Relaxed structures: LiScTe2

The Li and Sc atoms of LiScTe2 were arranged in different patterns on the sites that they share. All patterns used one cell of 16 atoms with 8 of these sites, and the atoms and the lattice relaxed.

LiScTe2 (P-3m1), relaxed in PBEsol:
{"group": "P-3m1", "cell": {"a": 4.081, "c": 6.843}, "sites": [["Li", "1a", 0, 0, 0], ["Sc", "1b", 0, 0, 0.5], ["Te", "2d", "1/3", "2/3", 0.2519]]}

LiScTe2 (P-3m1), relaxed in r2SCAN+D3(BJ):
{"group": "P-3m1", "cell": {"a": 4.114, "c": 6.89}, "sites": [["Li", "1a", 0, 0, 0], ["Sc", "1b", 0, 0, 0.5], ["Te", "2d", "1/3", "2/3", 0.2532]]}

LiScTe2 (Pnnm), relaxed in r2SCAN:
{"group": "Pnnm", "cell": {"a": 6.848, "b": 7.225, "c": 4.153}, "sites": [["Li", "2a", 0, 0, 0], ["Sc", "2d", 0, 0.5, 0.5], ["Te", "4g", 0.2416, 0.3332, 0]]}

LiScTe2 (Pnnm), relaxed in PBEsol:
{"group": "Pnnm", "cell": {"a": 6.733, "b": 7.149, "c": 4.083}, "sites": [["Li", "2a", 0, 0, 0], ["Sc", "2d", 0, 0.5, 0.5], ["Te", "4g", 0.2455, 0.3337, 0]]}

LiScTe2 (Pnnm), relaxed in r2SCAN+D3(BJ):
{"group": "Pnnm", "cell": {"a": 6.785, "b": 7.174, "c": 4.12}, "sites": [["Li", "2a", 0, 0, 0], ["Sc", "2d", 0, 0.5, 0.5], ["Te", "4g", 0.2439, 0.3337, 0]]}

LiScTe2 (Imm2), relaxed in r2SCAN:
{"group": "Imm2", "cell": {"a": 4.144, "b": 13.644, "c": 7.329}, "sites": [["Li", "4d", 0, 0.3824, 0.0239], ["Sc", "4d", 0, 0.1306, 0.9799], ["Te", "2a", 0, 0, 0.675], ["Te", "2b", 0, 0.5, 0.6546], ["Te", "4d", 0, 0.2433, 0.3314]]}

LiScTe2 (Imm2), relaxed in PBEsol:
{"group": "Imm2", "cell": {"a": 4.078, "b": 13.419, "c": 7.227}, "sites": [["Li", "4d", 0, 0.3809, 0.023], ["Sc", "4d", 0, 0.1301, 0.9801], ["Te", "2a", 0, 0, 0.6721], ["Te", "2b", 0, 0.5, 0.658], ["Te", "4d", 0, 0.2417, 0.3317]]}

LiScTe2 (Imm2), relaxed in r2SCAN+D3(BJ):
{"group": "Imm2", "cell": {"a": 4.112, "b": 13.534, "c": 7.256}, "sites": [["Li", "4d", 0, 0.3821, 0.0229], ["Sc", "4d", 0, 0.1305, 0.9803], ["Te", "2a", 0, 0, 0.6725], ["Te", "2b", 0, 0.5, 0.6571], ["Te", "4d", 0, 0.2426, 0.332]]}

LiScTe2 (Pmma), relaxed in r2SCAN:
{"group": "Pmma", "cell": {"a": 6.918, "b": 4.138, "c": 7.315}, "sites": [["Li", "2a", 0, 0, 0], ["Sc", "2d", 0, 0.5, 0.5], ["Te", "2e", 0.25, 0, 0.6699], ["Te", "2f", 0.25, 0.5, 0.1841]]}

LiScTe2 (Pmma), relaxed in PBEsol:
{"group": "Pmma", "cell": {"a": 6.797, "b": 4.069, "c": 7.217}, "sites": [["Li", "2a", 0, 0, 0], ["Sc", "2d", 0, 0.5, 0.5], ["Te", "2e", 0.25, 0, 0.6724], ["Te", "2f", 0.25, 0.5, 0.1814]]}

LiScTe2 (Pmma), relaxed in r2SCAN+D3(BJ):
{"group": "Pmma", "cell": {"a": 6.864, "b": 4.103, "c": 7.23}, "sites": [["Li", "2a", 0, 0, 0], ["Sc", "2d", 0, 0.5, 0.5], ["Te", "2e", 0.25, 0, 0.6719], ["Te", "2f", 0.25, 0.5, 0.181]]}
